Relaxed crystal structures

NiMnO2F2 (P2/c), relaxed in r2SCAN+U:
{"group": "P2/c", "cell": {"a": 4.48, "b": 5.482, "c": 4.939, "beta": 89.86}, "sites": [["Ni", "2e", 0, 0.1668, 0.25], ["Mn", "2f", 0.5, 0.6163, 0.25], ["O", "4g", 0.2779, 0.3928, 0.4291], ["F", "4g", 0.2432, 0.1228, 0.9018]]}
